Relaxed surfaces of Co3B (I4/mcm)

Miller indices refer to the conventional cell with roughly a = 4.9 Å, c = 12.6 Å. A slab's termination, or an adsorbate's site, needn't be the most stable one. Unless it was free, the lattice is the bulk crystal's, which may come from another functional.

A (001) slab (8 B and 24 Co atoms, net moment 36.8 μB), relaxed in r2SCAN:
32
Lattice="4.8899 0 0 0 4.8899 0 0 0 24.5486" pbc="T T F"
Co 3.264 0.819 7.055
Co 0.819 1.625 7.055
Co 4.07 3.264 7.055
Co 1.625 4.07 7.055
B 0 0 8.015
B 2.445 2.445 8.015
Co 1.626 0.819 9.148
Co 4.071 1.626 9.148
Co 0.819 3.264 9.148
Co 3.264 4.071 9.148
B 0 0 10.191
B 2.445 2.445 10.191
Co 3.268 0.824 11.275
Co 0.824 1.621 11.275
Co 4.066 3.268 11.275
Co 1.621 4.066 11.275
Co 1.621 0.824 13.274
Co 4.066 1.621 13.274
Co 0.824 3.268 13.274
Co 3.268 4.066 13.274
B 0 0 14.358
B 2.445 2.445 14.358
Co 3.264 0.819 15.4
Co 0.819 1.626 15.4
Co 4.071 3.264 15.4
Co 1.626 4.071 15.4
B 0 0 16.533
B 2.445 2.445 16.533
Co 1.625 0.819 17.494
Co 4.07 1.625 17.494
Co 0.819 3.264 17.494
Co 3.264 4.07 17.494

A (112) slab (16 B and 48 Co atoms, net moment 73.2 μB), relaxed in r2SCAN with the first 22 atoms held:
64
Lattice="6.9153 0 0 0 7.1549 0 0 0 25.1622" pbc="T T F"
Co 5.186 1.672 11.032
B 0 2.91 11.067
B 3.458 2.91 11.067
Co 5.186 4.087 11.069
Co 4.026 6.515 11.082
Co 6.347 6.515 11.082
Co 0.568 1.111 12.048
Co 2.889 1.111 12.048
Co 1.729 3.539 12.061
B 0 4.716 12.063
B 3.458 4.716 12.063
Co 1.729 5.954 12.098
Co 5.186 0.55 13.064
Co 4.024 2.978 13.079
Co 6.349 2.978 13.079
Co 5.186 5.405 13.093
Co 1.729 0.001 14.059
B 0 1.239 14.094
B 3.458 1.239 14.094
Co 1.729 2.416 14.096
Co 0.568 4.844 14.109
Co 2.889 4.844 14.109
Co 5.186 1.56 7.118
Co 5.186 4.014 7.141
Co 4.031 6.392 7.109
Co 6.342 6.392 7.109
Co 1.729 5.891 7.947
Co 1.729 3.387 7.994
B 0.06 4.648 7.996
B 3.398 4.648 7.996
Co 0.566 1.018 8.12
Co 2.892 1.018 8.12
Co 4.02 2.821 8.97
Co 6.353 2.821 8.97
Co 5.186 0.473 9.075
Co 5.186 5.25 9.112
B 0.023 6.364 9.052
B 3.435 6.364 9.052
Co 1.729 2.256 10.018
Co 0.568 4.652 10.045
Co 2.889 4.652 10.045
Co 1.729 7.083 10.067
Co 5.186 1.833 15.117
B 3.476 3.027 15.098
B 6.897 3.027 15.098
Co 5.186 4.289 15.152
Co 4.033 6.572 15.151
Co 6.34 6.572 15.151
Co 0.568 1.261 16.065
Co 2.889 1.261 16.065
Co 1.729 3.702 16.096
Co 1.729 6.044 16.089
Co 4.025 3.125 17.126
Co 6.348 3.125 17.126
Co 5.186 0.826 17.224
Co 5.186 5.452 17.155
B 3.585 6.832 17.482
B 6.788 6.832 17.482
Co 0.586 4.942 17.912
Co 2.872 4.942 17.912
B 0.094 1.344 18.045
B 3.363 1.344 18.045
Co 1.729 0.109 18.118
Co 1.729 2.584 18.08

A (213) slab (24 B and 72 Co atoms, net moment 109.3 μB), relaxed in r2SCAN:
96
Lattice="7.1549 0 0 1.6709 10.8056 0 0 0 24.6866" pbc="T T F"
B 4.637 2.708 7.13
B 7.955 9.937 7.121
Co 6.452 6.79 7.226
Co 4.346 10.315 7.319
Co 5.096 0.69 7.406
Co 1.028 3.08 7.423
Co 0.434 0.635 7.521
Co 3.409 4.297 7.487
Co 5.915 4.29 7.457
Co 4.044 7.85 7.549
Co 1.616 8.102 7.518
B 6.29 2.294 7.59
Co 2.859 1.82 7.812
Co 6.344 9.024 7.772
Co 1.044 5.371 7.873
B 4.702 5.89 7.921
B 6.388 5.651 8.923
Co 2.853 6.226 9.01
B 4.643 9.217 8.993
Co 4.726 2.59 9.145
Co 8.184 9.809 9.172
Co 1.684 0.141 9.415
Co 4.13 0.132 9.404
Co 2.28 3.729 9.418
Co 7.672 7.328 9.424
Co 7.094 3.688 9.455
Co 5.272 7.29 9.489
Co 2.8 8.435 9.727
Co 6.545 1.239 9.758
Co 4.67 4.834 9.752
B 2.962 1.765 9.925
B 6.382 8.989 9.877
B 4.696 1.483 10.9
B 2.948 5.093 10.904
Co 1.13 2.042 11.029
Co 4.671 9.23 11.049
Co 6.531 5.63 11.058
Co 1.68 6.751 11.333
Co 3.539 3.141 11.389
Co 5.953 3.137 11.407
Co 4.096 6.754 11.356
Co 2.231 10.352 11.374
Co 7.075 10.358 11.39
Co 2.976 0.66 11.702
Co 1.123 4.267 11.657
Co 6.52 7.853 11.718
B 4.7 4.813 11.835
B 2.936 8.402 11.861
B 4.69 8.121 12.826
B 1.255 0.905 12.851
Co 4.832 1.451 13.03
Co 2.979 5.058 12.984
Co 8.261 8.67 12.968
Co 2.416 2.576 13.297
Co 7.157 2.581 13.279
Co 5.395 6.172 13.313
Co 7.706 6.165 13.297
Co 3.53 9.77 13.331
Co 5.946 9.772 13.354
Co 6.579 0.088 13.628
Co 2.955 7.293 13.638
Co 4.825 3.675 13.658
B 3.008 0.624 13.783
B 1.259 4.235 13.786
B 2.993 3.952 14.762
B 1.244 7.534 14.809
Co 1.285 0.884 14.935
Co 6.565 4.478 14.928
Co 4.826 8.088 14.96
Co 6.016 2.03 15.232
Co 2.354 9.233 15.197
Co 3.675 1.989 15.268
Co 1.825 5.585 15.283
Co 4.271 5.577 15.271
Co 7.109 9.196 15.263
Co 1.229 3.128 15.542
Co 6.597 6.714 15.514
B 2.983 7.306 15.694
Co 4.773 10.297 15.677
B 6.722 0.066 15.764
Co 4.911 0.346 16.814
B 2.924 10.633 16.765
Co 3.096 3.897 16.875
Co 1.282 7.499 16.915
B 6.82 3.423 17.097
Co 3.582 8.673 17.138
Co 2.546 1.421 17.2
Co 7.195 1.428 17.229
Co 5.521 5.083 17.166
Co 6.01 8.421 17.168
Co 4.927 2.637 17.264
Co 0.859 5.027 17.281
Co 3.28 6.208 17.367
Co 8.329 9.733 17.461
B 1.318 3.009 17.556
B 6.826 6.586 17.566

A (101) slab (12 B and 36 Co atoms, net moment 53.7 μB), relaxed in r2SCAN:
48
Lattice="4.8899 0 0 -2.4449 6.7242 0 0 0 26.9395" pbc="T T F"
Co 0.905 1.237 7.108
Co 1.78 3.496 7.28
B 2.442 0.004 7.532
Co -0.783 3.174 7.815
Co -1.653 5.446 7.778
B 2.581 1.742 7.966
Co 4.109 0.616 8.499
Co 0.769 5.103 8.467
Co 0.822 2.573 9.337
Co 1.623 0.352 9.374
B 2.425 5.799 9.66
Co 3.261 2.293 10.039
Co -0.834 4.464 10.035
B -0.038 0.95 10.434
Co 1.617 4.167 10.775
Co 0.809 6.423 10.837
Co 1.61 1.696 11.598
Co -1.676 6.135 11.596
B -0.036 4.879 11.943
Co 4.044 1.404 12.341
Co 3.233 3.551 12.316
B 2.411 0.074 12.703
Co 0.781 3.263 13.063
Co 1.58 5.536 13.103
Co -0.864 5.246 13.837
Co 0.781 0.794 13.876
B 2.411 3.984 14.236
Co 3.233 0.506 14.623
Co -0.846 2.654 14.599
B 2.409 5.902 14.996
Co 1.61 2.362 15.342
Co 0.769 4.646 15.344
Co 3.254 4.358 16.102
Co -0.828 6.615 16.165
B -0.038 3.107 16.506
Co 3.261 1.764 16.9
Co 1.611 6.318 16.904
B -0.02 4.982 17.28
Co 0.822 1.484 17.603
Co 1.623 3.705 17.566
Co -0.78 3.441 18.44
Co -1.676 5.679 18.473
B 2.581 2.316 18.973
Co 4.106 0.883 19.125
Co 0.792 5.335 19.162
B 2.442 4.053 19.408
Co 1.78 0.562 19.66
Co 0.905 2.82 19.832
